Relaxed structures: Cs2LiIrBr6

In Cs2LiIrBr6, every Cs atom was replaced by Na, K or Rb. Each began in the structure of Cs2LiIrBr6, and the atoms and the lattice relaxed within its symmetry.

Cs2LiIrBr6 (P-3m1), relaxed in TM (VASP):
{"group": "P-3m1", "cell": {"a": 7.435, "c": 6.271}, "sites": [["Br", "6i", 0.1594, 0.3189, 0.2702], ["Cs", "2d", "1/3", "2/3", 0.7484], ["Ir", "1b", 0, 0, 0.5], ["Li", "1a", 0, 0, 0]]}

Cs2LiIrBr6 (P-3m1), relaxed in rev-vdW-DF2 (CP2K):
{"group": "P-3m1", "cell": {"a": 7.524, "c": 6.382}, "sites": [["Br", "6i", 0.1591, 0.3181, 0.2717], ["Cs", "2d", "1/3", "2/3", 0.7457], ["Ir", "1b", 0, 0, 0.5], ["Li", "1a", 0, 0, 0]]}

Na2LiIrBr6 (P-3m1), unstable to distortion according to a learned potential, relaxed in PBEsol (our DFT code):
{"group": "P-3m1", "cell": {"a": 7.173, "c": 6.449}, "sites": [["Br", "6i", 0.1619, 0.3238, 0.2755], ["Ir", "1b", 0, 0, 0.5], ["Li", "1a", 0, 0, 0], ["Na", "2d", "1/3", "2/3", 0.6016]]}

Na2LiIrBr6 (P-3m1), unstable to distortion according to a learned potential, relaxed in rev-vdW-DF2 (CP2K):
{"group": "P-3m1", "cell": {"a": 7.194, "c": 6.396}, "sites": [["Br", "6i", 0.1647, 0.3295, 0.2729], ["Ir", "1b", 0, 0, 0.5], ["Li", "1a", 0, 0, 0], ["Na", "2d", "1/3", "2/3", 0.6454]]}

K2LiIrBr6 (P-3m1), unstable to distortion according to a learned potential, relaxed in PBEsol (our DFT code):
{"group": "P-3m1", "cell": {"a": 7.209, "c": 6.441}, "sites": [["Br", "6i", 0.1612, 0.3223, 0.2738], ["Ir", "1b", 0, 0, 0.5], ["K", "2d", "1/3", "2/3", 0.6801], ["Li", "1a", 0, 0, 0]]}

K2LiIrBr6 (P-3m1), unstable to distortion according to a learned potential, relaxed in TM (VASP):
{"group": "P-3m1", "cell": {"a": 7.191, "c": 6.293}, "sites": [["Br", "6i", 0.1635, 0.3269, 0.2698], ["Ir", "1b", 0, 0, 0.5], ["K", "2d", "1/3", "2/3", 0.6983], ["Li", "1a", 0, 0, 0]]}

K2LiIrBr6 (P-3m1), unstable to distortion according to a learned potential, relaxed in rev-vdW-DF2 (CP2K):
{"group": "P-3m1", "cell": {"a": 7.254, "c": 6.395}, "sites": [["Br", "6i", 0.1636, 0.3272, 0.271], ["Ir", "1b", 0, 0, 0.5], ["K", "2d", "1/3", "2/3", 0.6993], ["Li", "1a", 0, 0, 0]]}

Rb2LiIrBr6 (P-3m1), relaxed in PBEsol (our DFT code):
{"group": "P-3m1", "cell": {"a": 7.295, "c": 6.417}, "sites": [["Br", "6i", 0.1598, 0.3195, 0.2734], ["Ir", "1b", 0, 0, 0.5], ["Li", "1a", 0, 0, 0], ["Rb", "2d", "1/3", "2/3", 0.7045]]}

Rb2LiIrBr6 (P-3m1), relaxed in TM (VASP):
{"group": "P-3m1", "cell": {"a": 7.276, "c": 6.259}, "sites": [["Br", "6i", 0.1624, 0.3247, 0.2696], ["Ir", "1b", 0, 0, 0.5], ["Li", "1a", 0, 0, 0], ["Rb", "2d", "1/3", "2/3", 0.7267]]}

Rb2LiIrBr6 (P-3m1), relaxed in rev-vdW-DF2 (CP2K):
{"group": "P-3m1", "cell": {"a": 7.344, "c": 6.368}, "sites": [["Br", "6i", 0.1624, 0.3247, 0.2709], ["Ir", "1b", 0, 0, 0.5], ["Li", "1a", 0, 0, 0], ["Rb", "2d", "1/3", "2/3", 0.725]]}

Rb2LiIrBr6 (P-3m1), held on the lattice of Cs2LiIrBr6, relaxed in r2SCAN (our DFT code):
{"group": "P-3m1", "cell": {"a": 7.576, "c": 6.432}, "sites": [["Br", "6i", 0.1564, 0.3128, 0.2738], ["Ir", "1b", 0, 0, 0.5], ["Li", "1a", 0, 0, 0], ["Rb", "2d", "1/3", "2/3", 0.7035]]}

Rb2LiIrBr6 (P-3m1), held on the lattice of Cs2LiIrBr6, relaxed in PBEsol (our DFT code):
{"group": "P-3m1", "cell": {"a": 7.446, "c": 6.387}, "sites": [["Br", "6i", 0.1574, 0.3147, 0.274], ["Ir", "1b", 0, 0, 0.5], ["Li", "1a", 0, 0, 0], ["Rb", "2d", "1/3", "2/3", 0.6987]]}

Rb2LiIrBr6 (P-3m1), held on the lattice of Cs2LiIrBr6, relaxed in TM (VASP):
{"group": "P-3m1", "cell": {"a": 7.433, "c": 6.27}, "sites": [["Br", "6i", 0.1597, 0.3194, 0.2708], ["Ir", "1b", 0, 0, 0.5], ["Li", "1a", 0, 0, 0], ["Rb", "2d", "1/3", "2/3", 0.7197]]}

Rb2LiIrBr6 (P-3m1), held on the lattice of Cs2LiIrBr6, relaxed in rev-vdW-DF2 (CP2K):
{"group": "P-3m1", "cell": {"a": 7.523, "c": 6.382}, "sites": [["Br", "6i", 0.1594, 0.3187, 0.2723], ["Ir", "1b", 0, 0, 0.5], ["Li", "1a", 0, 0, 0], ["Rb", "2d", "1/3", "2/3", 0.7167]]}
